Relaxed point defects in BaSnTeO6 (P312)

Each is one defect in a periodic cell, named by the atoms that it adds and removes. Nearby atoms may have rearranged, and its site needn't be the most stable one. Unless it was free, the lattice is the bulk crystal's, which may come from another functional.

Ba in place of one O atom (Ba9O47Sn8Te8, charge +2), loosely relaxed in r2SCAN:
72
Lattice="-5.3519 -9.2697 0 -10.7037 0 0 0 0 -11.5556" pbc="T T T"
Ba -2.724 -4.553 -11.546
Ba -8.119 -1.036 -11.351
O -11.797 -7.678 -9.957
O -8.27 -9.154 -9.881
O -8.963 -6.564 -9.898
O -11.205 -4.563 -9.908
O -3.779 -2.648 -9.858
O -6.38 -7.319 -9.809
O -14.314 -6.351 -9.804
O -5.952 -4.353 -9.73
O -11.439 -1.786 -9.709
O -8.96 -2.862 -9.572
O -6.391 -1.658 -9.499
Sn -10.733 -6.326 -8.842
Te -13.504 -7.823 -8.747
Te -7.916 -7.653 -8.673
Sn -5.277 -6.013 -8.648
Te -10.674 -3.211 -8.642
Te -5.221 -2.965 -8.614
Sn -2.529 -1.489 -8.637
Sn -7.982 -1.77 -8.075
O -9.545 -7.608 -7.669
O -12.385 -6.68 -7.667
O -12.315 -3.039 -7.655
O -7.255 -9.1 -7.572
O -7.068 -6.324 -7.583
O -10.12 -4.737 -7.618
O -4.472 -4.413 -7.628
O -4.291 -1.657 -7.558
O -4.275 -7.353 -7.493
O -6.674 -3.016 -7.286
O -9.818 -2.089 -7.29
O -7.69 -0.032 -7.233
Ba -15.969 -9.167 -5.78
Ba -10.77 -9.116 -5.809
Ba -13.288 -4.841 -5.811
Ba -8.139 -4.7 -5.731
O -13.933 -9.085 -4.059
O -11.862 -7.328 -4.05
O -8.768 -9.205 -4.041
O -6.541 -7.594 -3.963
O -9.05 -6.448 -4.02
O -11.355 -4.404 -3.967
O -9.181 -2.8 -4.041
O -6.258 -1.888 -4.048
O -0.98 -1.69 -3.963
O -3.732 -6.432 -3.948
O -6.162 -4.617 -3.865
O -3.819 -3.104 -3.934
Sn -7.988 -1.48 -3.072
Sn -2.783 -1.615 -2.971
Te -8.158 -7.752 -2.936
Te -13.373 -7.646 -2.893
Sn -10.755 -6.03 -2.868
Te -10.712 -2.951 -2.864
Sn -5.424 -6.254 -2.818
Te -5.425 -3.164 -2.843
O -12.597 -9.128 -1.892
O -9.676 -7.395 -1.785
O -12.487 -6.357 -1.771
O -10.033 -4.407 -1.778
O -4.458 -1.9 -1.769
O -9.712 -1.64 -1.8
O -7.789 -9.24 -1.745
O -14.941 -7.637 -1.741
O -7.098 -6.679 -1.679
O -4.912 -4.61 -1.651
O -12.258 -2.766 -1.724
O -7.022 -2.784 -1.734
Ba -5.968 -9.073 -0.103
Ba -10.184 -9.168 -0.004
Ba -7.943 -4.839 -0.009

Ba in place of one O atom (Ba9O47Sn8Te8, charge +4), loosely relaxed in r2SCAN:
72
Lattice="-5.3519 -9.2697 0 -10.7037 0 0 0 0 -11.5556" pbc="T T T"
Ba -13.6 -9.231 -11.301
O -3.799 -2.696 -9.927
O -8.362 -9.206 -9.812
O -14.301 -6.791 -9.806
O -8.794 -6.563 -9.841
O -11.237 -4.623 -9.84
O -5.952 -4.491 -9.818
O -9.119 -2.706 -9.843
O -11.646 -1.874 -9.798
O -11.822 -7.624 -9.654
O -6.243 -7.605 -9.668
O -6.42 -1.728 -9.699
Sn -10.463 -6.191 -8.744
Sn -5.319 -6.098 -8.662
Te -10.702 -3.132 -8.716
Te -5.26 -3.035 -8.747
Te -7.869 -7.768 -8.616
Sn -2.607 -1.57 -8.6
Te -13.237 -7.424 -8.365
Sn -8.005 -1.849 -8.384
O -13.066 -9.195 -7.766
O -4.456 -4.48 -7.768
O -9.834 -4.522 -7.715
O -9.498 -7.596 -7.603
O -12.263 -3.044 -7.606
O -4.385 -1.758 -7.605
O -7.312 -9.223 -7.495
O -6.989 -6.443 -7.521
O -9.805 -1.862 -7.509
O -12.089 -6.365 -7.384
O -6.742 -3.032 -7.449
O -14.766 -7.159 -7.301
Ba -10.763 -9.252 -5.751
Ba -5.337 -9.182 -5.694
Ba -8.034 -4.673 -5.668
Ba -2.729 -4.675 -5.674
O -13.861 -9.198 -4.105
O -11.849 -7.338 -4.082
O -6.293 -1.982 -4.077
O -8.811 -9.143 -4.041
O -14.477 -6.546 -3.971
O -9.063 -6.357 -3.96
O -3.82 -3.029 -3.986
O -9.224 -2.856 -3.984
O -6.578 -7.634 -3.897
O -6.038 -4.709 -3.921
O -11.482 -4.365 -3.867
O -0.989 -1.656 -3.924
Te -13.36 -7.725 -2.97
Sn -7.978 -1.578 -2.993
Sn -2.816 -1.56 -2.993
Te -8.216 -7.695 -2.891
Sn -10.81 -6.013 -2.85
Te -5.406 -3.234 -2.875
Sn -5.422 -6.33 -2.763
Te -10.743 -2.926 -2.802
O -12.529 -9.189 -1.933
O -9.749 -7.379 -1.756
O -12.541 -6.46 -1.761
O -6.983 -2.93 -1.79
O -4.451 -1.976 -1.785
O -7.944 -9.218 -1.717
O -14.908 -7.775 -1.737
O -4.807 -4.669 -1.7
O -10.181 -4.402 -1.687
O -1.574 -2.62 -1.656
O -9.676 -1.647 -1.739
O -7.127 -6.657 -1.635
Ba -0.787 -0.072 -0.163
Ba -8.05 -4.655 -0.064
Ba -2.654 -4.489 -0.084
Ba -4.819 -0.083 -0.073

Ba in place of one O atom (Ba9O47Sn8Te8, charge +3, atomic moments summing to 0.7 μB), loosely relaxed in r2SCAN:
72
Lattice="-5.3519 -9.2697 0 -10.7037 0 0 0 0 -11.5556" pbc="T T T"
Ba -8.136 -1.053 -11.407
O -8.31 -9.155 -9.868
O -8.992 -6.571 -9.884
O -11.244 -4.564 -9.862
O -3.748 -2.676 -9.868
O -11.838 -7.694 -9.831
O -6.404 -7.339 -9.803
O -14.339 -6.443 -9.831
O -5.943 -4.378 -9.748
O -11.437 -1.769 -9.724
O -8.969 -2.875 -9.623
O -6.373 -1.694 -9.55
Sn -10.693 -6.267 -8.773
Te -7.938 -7.667 -8.662
Sn -5.316 -6.037 -8.654
Te -13.436 -7.695 -8.638
Te -10.668 -3.177 -8.649
Te -5.193 -2.99 -8.64
Sn -2.526 -1.491 -8.648
Sn -7.948 -1.819 -8.154
O -4.459 -4.458 -7.662
O -7.276 -9.105 -7.566
O -9.558 -7.592 -7.634
O -12.37 -6.54 -7.59
O -7.076 -6.337 -7.577
O -10.052 -4.669 -7.614
O -12.275 -2.988 -7.622
O -4.279 -1.692 -7.565
O -12.966 -9.256 -7.452
O -4.269 -7.379 -7.484
O -6.645 -3.008 -7.296
O -9.77 -2.01 -7.346
Ba -10.74 -9.168 -5.771
Ba -5.338 -9.21 -5.736
Ba -13.328 -4.713 -5.74
Ba -8.11 -4.697 -5.697
O -13.909 -9.086 -4.116
O -11.833 -7.343 -4.056
O -9.214 -2.792 -4.064
O -6.272 -1.915 -4.054
O -8.769 -9.206 -4.024
O -6.54 -7.606 -3.951
O -9.036 -6.445 -4.007
O -3.718 -6.427 -3.957
O -11.366 -4.409 -3.955
O -1.02 -1.71 -3.958
O -6.153 -4.632 -3.857
O -3.839 -3.093 -3.904
Sn -8.007 -1.484 -3.104
Te -8.155 -7.751 -2.922
Te -13.358 -7.655 -2.922
Sn -10.75 -6.032 -2.869
Te -10.728 -2.954 -2.861
Sn -2.803 -1.616 -2.935
Sn -5.408 -6.266 -2.817
Te -5.448 -3.174 -2.822
O -12.596 -9.146 -1.924
O -14.926 -7.661 -1.767
O -9.662 -7.37 -1.763
O -12.481 -6.378 -1.777
O -10.038 -4.399 -1.775
O -9.73 -1.624 -1.825
O -7.824 -9.244 -1.717
O -7.071 -6.708 -1.664
O -12.265 -2.765 -1.706
O -7.059 -2.791 -1.742
O -4.488 -1.908 -1.743
O -4.931 -4.619 -1.632
Ba -5.964 -9.06 -0.131
Ba -10.202 -9.162 -0.023
Ba -7.948 -4.867 -0.04
Ba -2.717 -4.557 -0.027

Ba in place of one Sn atom (Ba9O48Sn7Te8, charge -2), loosely relaxed in r2SCAN:
72
Lattice="-5.3519 -9.2697 0 -10.7037 0 0 0 0 -11.5556" pbc="T T T"
Ba -5.354 0.001 -11.5
Ba -5.407 -8.876 -11.337
Ba -2.986 -4.889 -11.338
Ba -7.657 -4.783 -11.34
O -8.579 -9.033 -9.941
O -11.975 -7.541 -9.941
O -6.807 -7.076 -9.888
O -14.557 -6.994 -9.891
O -9.38 -6.341 -9.934
O -5.397 -4.475 -9.901
O -3.476 -2.603 -9.946
O -6.209 -1.963 -9.943
O -8.539 -0.319 -9.939
O -11.621 -4.404 -9.644
O -9.105 -3.228 -9.648
O -11.38 -1.636 -9.646
Te -13.468 -8.067 -8.796
Te -8.282 -7.481 -8.795
Te -5.008 -3 -8.804
Sn -11.022 -6.189 -8.72
Sn -7.857 -1.819 -8.721
Sn -2.522 -1.267 -8.724
Te -10.7 -3.09 -8.573
O -9.948 -7.686 -7.807
Ba -5.355 -6.178 -7.833
O -4.353 -1.461 -7.806
O -7.11 -0.138 -7.801
O -7.392 -8.841 -7.654
O -12.737 -6.618 -7.655
O -6.627 -3.096 -7.661
O -14.845 -8.361 -7.565
O -7.853 -6.15 -7.554
O -4.055 -4.045 -7.581
O -10.49 -4.638 -7.397
O -12.145 -2.499 -7.397
O -9.464 -2.136 -7.396
Ba -13.048 -4.548 -5.795
Ba -8.261 -4.392 -5.794
Ba -10.795 -0.327 -5.795
Ba -5.345 -0.002 -5.846
O -6.407 -7.604 -4.06
O -14.285 -6.383 -4.057
O -6.055 -4.546 -4.059
O -8.616 -9.249 -4.014
O -14.017 -9.13 -3.991
O -11.759 -7.482 -4.01
O -8.925 -6.472 -3.994
O -3.816 -2.935 -3.995
O -6.376 -1.812 -4.014
O -11.199 -4.547 -3.901
O -9.193 -2.795 -3.9
O -11.714 -1.935 -3.904
Sn -5.348 -6.177 -2.991
Te -7.983 -7.785 -2.927
Te -13.344 -7.661 -2.924
Te -5.422 -3.091 -2.925
Sn -10.62 -6.178 -2.807
Sn -2.71 -1.616 -2.807
Sn -8.071 -1.477 -2.806
Te -10.703 -3.092 -2.707
O -7.365 -9.223 -1.787
O -12.715 -9.109 -1.794
O -9.554 -7.61 -1.796
O -14.917 -7.456 -1.816
O -7.026 -6.521 -1.82
O -12.404 -6.408 -1.784
O -4.808 -4.553 -1.819
O -6.976 -2.906 -1.784
O -4.485 -1.816 -1.8
O -9.968 -4.543 -1.669
O -12.328 -2.999 -1.67
O -9.812 -1.73 -1.67

Ba in place of one Sn atom (Ba9O48Sn7Te8, charge -1, atomic moments summing to 0.9 μB), loosely relaxed in r2SCAN:
72
Lattice="-5.3519 -9.2697 0 -10.7037 0 0 0 0 -11.5556" pbc="T T T"
Ba -10.706 -9.242 -11.544
Ba -5.393 -8.899 -11.379
Ba -7.699 -4.788 -11.395
Ba -2.953 -4.848 -11.396
O -3.493 -2.589 -9.969
O -6.221 -1.924 -9.955
O -8.59 -9.064 -9.94
O -11.986 -7.546 -9.917
O -6.788 -7.089 -9.863
O -14.522 -6.932 -9.853
O -9.371 -6.377 -9.927
O -5.412 -4.465 -9.922
O -8.558 -0.283 -9.901
O -9.094 -3.226 -9.65
O -11.376 -1.655 -9.659
O -11.606 -4.419 -9.649
Te -5.03 -2.971 -8.855
Te -8.278 -7.529 -8.806
Te -13.462 -8.054 -8.747
Sn -11.014 -6.185 -8.71
Sn -7.874 -1.812 -8.717
Sn -2.501 -1.295 -8.732
Te -10.691 -3.101 -8.578
O -9.936 -7.694 -7.794
Ba -5.405 -6.134 -7.818
O -4.338 -1.504 -7.783
O -7.137 -0.143 -7.758
O -7.386 -8.866 -7.666
O -6.621 -3.109 -7.695
O -14.878 -8.301 -7.557
O -12.715 -6.62 -7.62
O -4.039 -4.042 -7.647
O -7.872 -6.198 -7.53
O -10.462 -4.645 -7.402
O -12.148 -2.528 -7.41
O -9.471 -2.128 -7.4
Ba -13.039 -4.544 -5.751
Ba -10.789 -0.332 -5.762
Ba -5.349 -0.003 -5.796
Ba -8.275 -4.384 -5.747
O -6.402 -7.605 -4.066
O -14.281 -6.379 -4.06
O -6.055 -4.549 -4.069
O -8.613 -9.25 -4.016
O -14.011 -9.127 -3.994
O -11.757 -7.475 -4.013
O -8.92 -6.473 -3.999
O -3.822 -2.932 -4.001
O -6.384 -1.817 -4.017
O -11.183 -4.547 -3.905
O -9.201 -2.78 -3.899
O -11.724 -1.945 -3.904
Sn -5.345 -6.178 -2.996
Te -7.977 -7.786 -2.932
Te -13.342 -7.656 -2.926
Te -5.428 -3.094 -2.928
Sn -10.613 -6.178 -2.81
Sn -2.716 -1.617 -2.806
Sn -8.073 -1.472 -2.803
Te -10.705 -3.089 -2.703
O -7.367 -9.226 -1.787
O -12.719 -9.106 -1.792
O -9.544 -7.602 -1.796
O -14.912 -7.451 -1.816
O -7.019 -6.526 -1.822
O -12.395 -6.41 -1.783
O -4.814 -4.554 -1.822
O -6.982 -2.908 -1.786
O -4.489 -1.822 -1.799
O -9.968 -4.542 -1.667
O -12.331 -3.003 -1.667
O -9.816 -1.727 -1.664

Te in place of one O atom (Ba8O47Sn8Te9, charge +2), loosely relaxed in r2SCAN:
72
Lattice="-5.3519 -9.2697 0 -10.7037 0 0 0 0 -11.5556" pbc="T T T"
Ba -2.794 -4.508 -11.545
Te -13.17 -8.456 -11.213
O -11.544 -7.607 -10.504
O -11.22 -4.661 -9.969
O -8.186 -9.24 -9.878
O -8.807 -6.584 -9.935
O -11.564 -1.934 -9.769
O -9.037 -2.911 -9.733
O -3.816 -2.699 -9.742
O -6.209 -7.445 -9.645
O -6.058 -4.282 -9.603
O -6.285 -1.548 -9.484
O -3.621 -6.036 -9.432
Sn -10.614 -6.368 -8.983
Te -7.874 -7.75 -8.687
Te -10.672 -3.274 -8.717
Sn -2.519 -1.561 -8.567
Sn -5.434 -5.898 -8.508
Te -5.289 -2.888 -8.492
Te -13.69 -7.632 -8.442
Sn -8.047 -1.682 -8.433
O -9.605 -7.774 -7.837
O -12.211 -6.729 -7.714
O -10.051 -4.789 -7.718
O -12.274 -3.131 -7.64
O -7.227 -9.16 -7.526
O -7.191 -6.368 -7.535
O -9.818 -2.059 -7.464
O -4.714 -4.341 -7.389
O -4.241 -1.672 -7.436
O -13.28 -9.26 -7.329
O -6.821 -2.77 -7.283
O -4.334 -7.188 -7.213
Ba -10.857 -9.212 -5.8
Ba -13.302 -4.785 -5.788
Ba -8.195 -4.604 -5.738
Ba -10.575 -0.045 -5.703
O -11.902 -7.378 -4.053
O -3.808 -6.519 -4.086
O -3.802 -3.087 -4.053
O -3.445 -0.006 -4.059
O -6.59 -7.675 -4.009
O -9.081 -6.5 -4.037
O -6.139 -4.61 -3.987
O -11.295 -4.464 -3.985
O -11.625 -1.782 -3.988
O -13.852 -9.207 -3.917
O -9.101 -2.823 -3.945
O -6.248 -1.814 -3.919
Sn -2.72 -1.653 -3.026
Te -8.197 -7.813 -2.944
Te -13.45 -7.612 -2.944
Sn -5.524 -6.287 -2.921
Sn -10.756 -6.111 -2.859
Te -5.372 -3.216 -2.913
Te -10.669 -3.03 -2.843
Sn -7.962 -1.547 -2.791
O -15.047 -7.657 -1.863
O -9.766 -7.594 -1.834
O -7.209 -6.61 -1.774
O -12.585 -6.294 -1.845
O -4.844 -4.705 -1.791
O -10.05 -4.509 -1.759
O -12.24 -2.828 -1.751
O -4.309 -2.086 -1.788
O -2.337 -0.018 -1.785
O -6.882 -2.895 -1.711
O -9.711 -1.749 -1.712
O -12.654 -8.993 -1.638
Ba -0.456 -0.054 -0.091
Ba -7.976 -4.637 -0.02
Ba -4.729 -0.34 -0.002

Te in place of one O atom (Ba8O47Sn8Te9, charge +4), loosely relaxed in r2SCAN:
72
Lattice="-5.3519 -9.2697 0 -10.7037 0 0 0 0 -11.5556" pbc="T T T"
Te -13.323 -7.531 -11.382
O -11.672 -7.402 -10.441
O -14.252 -6.269 -10.278
O -8.333 -9.171 -9.905
O -8.831 -6.456 -9.927
O -6.218 -7.505 -9.844
O -11.393 -4.629 -9.824
O -5.967 -4.321 -9.806
O -3.932 -2.503 -9.835
O -11.694 -1.945 -9.736
O -9.165 -2.953 -9.614
O -6.482 -1.614 -9.4
Sn -10.611 -6.28 -8.911
Te -7.869 -7.684 -8.784
Sn -5.299 -6.008 -8.837
Te -10.823 -3.238 -8.61
Te -5.306 -2.968 -8.583
Sn -2.639 -1.468 -8.558
Te -13.45 -8.04 -8.312
Sn -8.096 -1.96 -8.201
O -9.544 -7.653 -7.802
O -4.437 -4.485 -7.783
O -7.011 -6.352 -7.701
O -7.272 -9.093 -7.583
O -12.183 -6.869 -7.618
O -10.183 -4.731 -7.579
O -12.408 -3.015 -7.554
O -4.221 -7.238 -7.503
O -9.926 -2.011 -7.373
O -4.367 -1.742 -7.444
O -6.77 -3.137 -7.304
O -7.851 -0.203 -7.096
Ba -13.33 -4.785 -5.761
Ba -5.393 -9.211 -5.711
Ba -10.676 -9.141 -5.722
Ba -8.106 -4.871 -5.712
O -3.714 -3.025 -4.062
O -8.695 -9.206 -4.031
O -14.497 -6.576 -3.977
O -6.021 -4.601 -3.992
O -9.06 -3.004 -3.965
O -11.564 -1.814 -4.039
O -6.176 -1.818 -3.984
O -8.589 -0.015 -4.042
O -6.566 -7.578 -3.929
O -9.119 -6.52 -3.949
O -11.933 -7.337 -3.839
O -11.412 -4.531 -3.841
Sn -2.643 -1.586 -3.039
Te -13.519 -7.821 -2.947
Te -5.28 -3.181 -2.935
Te -10.632 -3.049 -2.867
Sn -7.913 -1.628 -2.903
Te -8.157 -7.765 -2.842
Sn -5.493 -6.225 -2.815
Sn -10.73 -6.119 -2.727
O -12.704 -9.135 -1.787
O -4.706 -4.653 -1.791
O -6.794 -2.895 -1.753
O -4.235 -2.028 -1.794
O -9.619 -1.809 -1.773
O -7.623 -9.241 -1.75
O -15.027 -7.684 -1.718
O -9.748 -7.59 -1.727
O -7.21 -6.506 -1.715
O -10.13 -4.505 -1.657
O -12.139 -2.67 -1.738
O -12.709 -6.514 -1.383
Ba -0.381 -0.259 -0.091
Ba -8.015 -4.518 -0.02
Ba -2.754 -4.004 -0.022
Ba -4.995 -0.333 -0.005

Te in place of one O atom (Ba8O47Sn8Te9, charge +6), loosely relaxed in r2SCAN:
72
Lattice="-5.3519 -9.2697 0 -10.7037 0 0 0 0 -11.5556" pbc="T T T"
Ba -8.035 -4.615 -11.553
Ba -2.635 -4.161 -11.548
Ba -4.907 -0.263 -11.522
O -12.092 -7.742 -10.097
O -14.321 -6.568 -9.944
O -9.245 -2.839 -9.877
O -8.769 -6.579 -9.839
O -11.282 -4.71 -9.769
O -6.041 -4.489 -9.759
O -3.9 -2.738 -9.81
O -11.843 -2.083 -9.835
O -3.02 -0.01 -9.81
O -6.231 -7.659 -9.658
O -6.423 -1.784 -9.728
Sn -10.356 -6.133 -8.683
Sn -5.432 -6.084 -8.657
Te -10.768 -3.156 -8.692
Te -5.379 -3.043 -8.65
Te -7.882 -7.847 -8.647
Te -13.309 -7.477 -8.558
Sn -8.094 -1.795 -8.588
Sn -2.692 -1.622 -8.533
O -13.034 -9.185 -7.908
O -9.566 -7.693 -7.678
O -9.885 -1.754 -7.66
O -12.109 -6.484 -7.601
O -9.885 -4.486 -7.608
O -4.642 -4.506 -7.636
O -14.804 -7.214 -7.477
O -7.064 -6.524 -7.508
O -12.286 -3.043 -7.529
O -6.91 -2.93 -7.451
O -4.447 -1.805 -7.504
O -2.014 -0.003 -7.472
Ba -5.375 -9.222 -5.753
Ba -5.373 -0.028 -5.754
Ba -7.971 -4.695 -5.707
Ba -2.718 -4.633 -5.718
O -8.75 -9.141 -4.011
O -14.482 -6.563 -3.96
O -5.985 -4.581 -3.956
O -3.776 -2.944 -4.02
O -11.643 -1.772 -4.018
O -8.465 -0.032 -4.026
O -6.507 -7.625 -3.871
O -8.994 -6.398 -3.935
O -9.153 -2.994 -3.944
O -6.226 -1.822 -3.896
O -11.839 -7.331 -3.807
O -11.5 -4.489 -3.791
Te -13.448 -7.788 -3.025
Sn -2.714 -1.526 -2.997
Sn -7.966 -1.717 -2.864
Te -8.143 -7.731 -2.836
Sn -5.501 -6.204 -2.806
Sn -10.622 -6.018 -2.787
Te -5.292 -3.174 -2.847
Te -10.722 -2.983 -2.833
O -4.673 -4.677 -1.756
O -9.681 -1.707 -1.783
O -7.719 -9.207 -1.703
O -14.952 -7.749 -1.699
O -9.74 -7.482 -1.724
O -7.16 -6.532 -1.668
O -6.844 -2.956 -1.703
O -1.5 -2.6 -1.683
O -4.278 -2.018 -1.715
O -12.739 -9.094 -1.63
O -10.184 -4.421 -1.621
O -12.741 -6.635 -1.235
Te -13.541 -7.949 -0.117
Ba -0.547 -0.317 -0.026

Te in place of one O atom (Ba8O47Sn8Te9, charge -2), loosely relaxed in r2SCAN:
72
Lattice="-5.3519 -9.2697 0 -10.7037 0 0 0 0 -11.5556" pbc="T T T"
Ba -10.536 -9.222 -11.512
Ba -7.985 -4.569 -11.484
Ba -2.668 -4.588 -11.511
Te -8.345 -0.98 -11.062
O -11.784 -7.489 -9.929
O -8.32 -9.192 -9.831
O -6.377 -7.308 -9.779
O -8.97 -6.516 -9.823
O -3.636 -6.128 -9.679
O -11.37 -4.604 -9.668
O -5.913 -4.272 -9.631
O -3.566 -2.828 -9.632
O -11.392 -1.879 -9.583
O -5.935 -1.514 -9.384
O -8.94 -3.519 -9.255
Te -13.536 -7.746 -8.721
Te -7.927 -7.659 -8.674
Sn -10.729 -6.339 -8.698
Sn -5.333 -5.961 -8.576
Te -10.644 -3.299 -8.453
Te -5.126 -2.918 -8.464
Sn -7.966 -1.703 -8.527
Sn -2.442 -1.492 -8.537
O -7.152 -9.05 -7.576
O -9.541 -7.708 -7.637
O -7.153 -6.285 -7.577
O -12.37 -6.756 -7.517
O -4.334 -7.251 -7.388
O -4.603 -4.413 -7.406
O -12.225 -2.938 -7.406
O -10.334 -4.844 -7.313
O -6.7 -2.797 -7.327
O -9.664 -2.125 -7.294
O -4.101 -1.716 -7.339
O -7.812 -0.088 -7.317
Ba -15.818 -9.262 -5.863
Ba -10.978 -9.24 -5.893
Ba -13.258 -4.88 -5.846
Ba -8.112 -4.476 -5.826
O -13.926 -9.134 -4.064
O -8.855 -9.135 -4.109
O -11.858 -7.311 -4.117
O -3.862 -3.047 -4.076
O -9.201 -2.786 -4.055
O -6.376 -1.915 -4.092
O -1.082 -1.748 -4.123
O -6.528 -7.636 -4.006
O -14.42 -6.463 -4.015
O -8.993 -6.344 -4.024
O -6.093 -4.669 -4.011
O -11.357 -4.437 -4.042
Sn -2.844 -1.564 -3.076
Te -8.156 -7.725 -2.979
Te -5.445 -3.185 -2.964
Te -10.788 -2.948 -2.961
Te -13.364 -7.671 -2.936
Sn -5.423 -6.273 -2.882
Sn -10.741 -6.038 -2.912
Sn -8.042 -1.498 -2.899
O -12.525 -9.106 -1.987
O -7.703 -9.235 -1.869
O -7.028 -2.98 -1.878
O -1.672 -2.805 -1.859
O -4.515 -1.878 -1.888
O -9.907 -1.592 -1.947
O -14.952 -7.616 -1.806
O -9.704 -7.45 -1.846
O -7.134 -6.588 -1.751
O -12.488 -6.348 -1.831
O -4.826 -4.609 -1.784
O -10.13 -4.39 -1.804
Ba -5.935 -9.177 -0.04

Te in place of one O atom (Ba8O47Sn8Te9, charge +3, atomic moments summing to 0.7 μB), loosely relaxed in r2SCAN:
72
Lattice="-5.3519 -9.2697 0 -10.7037 0 0 0 0 -11.5556" pbc="T T T"
Te -13.388 -7.449 -11.298
O -11.728 -7.519 -10.265
O -8.382 -9.182 -9.898
O -8.862 -6.469 -9.894
O -14.273 -6.324 -9.922
O -6.254 -7.519 -9.781
O -11.389 -4.655 -9.849
O -5.994 -4.384 -9.757
O -3.941 -2.576 -9.847
O -11.713 -1.961 -9.787
O -9.166 -2.95 -9.645
O -6.485 -1.655 -9.442
Sn -10.649 -6.304 -8.873
Te -7.908 -7.709 -8.751
Sn -5.332 -6.041 -8.713
Te -10.827 -3.24 -8.652
Te -5.328 -2.998 -8.586
Sn -2.66 -1.495 -8.594
Te -13.5 -8.02 -8.263
Sn -8.109 -1.917 -8.236
O -9.577 -7.675 -7.772
O -4.501 -4.481 -7.69
O -7.302 -9.137 -7.578
O -12.222 -6.842 -7.57
O -7.068 -6.385 -7.635
O -10.19 -4.719 -7.598
O -12.416 -3.033 -7.597
O -4.385 -1.748 -7.476
O -4.265 -7.268 -7.367
O -9.951 -1.991 -7.424
O -6.813 -3.114 -7.32
O -7.827 -0.224 -7.072
Ba -13.3 -4.792 -5.76
Ba -10.667 -9.175 -5.728
Ba -5.367 -9.229 -5.693
Ba -8.151 -4.803 -5.692
O -11.898 -7.371 -4.07
O -8.67 -9.253 -4.034
O -13.944 -9.222 -3.988
O -9.072 -6.56 -4.006
O -3.804 -6.536 -4.035
O -11.258 -4.49 -3.996
O -3.727 -3.054 -4.027
O -8.997 -2.885 -3.972
O -11.551 -1.803 -4.028
O -6.539 -7.611 -3.929
O -6.069 -4.578 -3.947
O -6.157 -1.777 -3.925
Te -13.43 -7.698 -2.982
Sn -2.627 -1.622 -3.018
Te -8.141 -7.795 -2.862
Sn -10.735 -6.132 -2.854
Te -5.299 -3.168 -2.893
Te -10.579 -3.048 -2.898
Sn -5.475 -6.236 -2.835
Sn -7.897 -1.523 -2.841
O -12.663 -9.028 -1.764
O -9.745 -7.6 -1.794
O -12.569 -6.33 -1.835
O -4.764 -4.654 -1.755
O -10.036 -4.53 -1.771
O -12.115 -2.754 -1.767
O -4.205 -2.053 -1.751
O -9.622 -1.8 -1.752
O -7.605 -9.265 -1.748
O -14.966 -7.601 -1.736
O -7.195 -6.54 -1.725
O -6.795 -2.826 -1.696
Ba -2.753 -4.072 -0.059
Ba -0.35 -0.22 -0.098
Ba -8.008 -4.56 -0.035
Ba -5.037 -0.321 -0.03

Te in place of one O atom (Ba8O47Sn8Te9, charge +1, atomic moments summing to 0.7 μB), loosely relaxed in r2SCAN:
72
Lattice="-5.3519 -9.2697 0 -10.7037 0 0 0 0 -11.5556" pbc="T T T"
Te -13.837 -9.154 -10.857
O -8.372 -9.237 -9.823
O -11.715 -7.554 -9.761
O -8.847 -6.544 -9.798
O -11.547 -1.916 -9.753
O -6.28 -7.521 -9.741
O -11.236 -4.632 -9.749
O -5.924 -4.472 -9.721
O -9.014 -3.073 -9.714
O -3.656 -2.895 -9.713
O -6.135 -1.769 -9.718
O -14.156 -6.149 -9.583
Sn -10.546 -6.243 -8.654
Sn -7.933 -1.647 -8.681
Te -7.873 -7.76 -8.645
Te -13.306 -7.58 -8.596
Sn -5.29 -6.088 -8.623
Te -10.613 -3.181 -8.635
Te -5.231 -3.042 -8.604
Sn -2.533 -1.583 -8.578
O -12.863 -9.2 -7.627
O -9.486 -7.665 -7.594
O -9.678 -1.854 -7.578
O -7.224 -9.2 -7.546
O -14.883 -7.435 -7.496
O -7.017 -6.442 -7.535
O -9.977 -4.622 -7.518
O -4.695 -4.488 -7.458
O -12.168 -2.979 -7.504
O -6.802 -2.824 -7.478
O -4.272 -1.775 -7.497
O -12.223 -6.542 -7.443
Ba -15.95 -9.256 -5.759
Ba -10.866 -9.268 -5.805
Ba -13.362 -4.731 -5.756
Ba -7.974 -4.559 -5.759
O -8.822 -9.149 -4.12
O -13.909 -9.216 -4.032
O -6.591 -7.59 -4.027
O -11.885 -7.408 -4.043
O -14.453 -6.535 -4.033
O -9.097 -6.349 -4.05
O -6.046 -4.642 -3.968
O -3.833 -3.016 -4.021
O -9.195 -2.857 -3.968
O -6.331 -1.916 -4.011
O -0.999 -1.702 -3.991
O -11.463 -4.399 -3.934
Te -8.215 -7.684 -2.997
Sn -2.815 -1.543 -3.038
Te -13.423 -7.723 -2.912
Sn -5.44 -6.285 -2.87
Sn -10.829 -6.049 -2.894
Te -5.406 -3.192 -2.884
Sn -8.017 -1.553 -2.864
Te -10.76 -2.964 -2.846
O -12.65 -9.154 -1.807
O -7.849 -9.179 -1.831
O -15.038 -7.695 -1.833
O -9.749 -7.419 -1.84
O -7.178 -6.568 -1.783
O -12.571 -6.401 -1.796
O -4.797 -4.643 -1.752
O -6.975 -2.953 -1.769
O -4.455 -1.912 -1.813
O -9.773 -1.7 -1.758
O -10.194 -4.445 -1.726
O -1.617 -2.676 -1.729
Ba -0.753 -0.129 -0.153
Ba -5.013 -0.016 -0.052
Ba -7.996 -4.689 -0.021
Ba -2.62 -4.535 -0.016
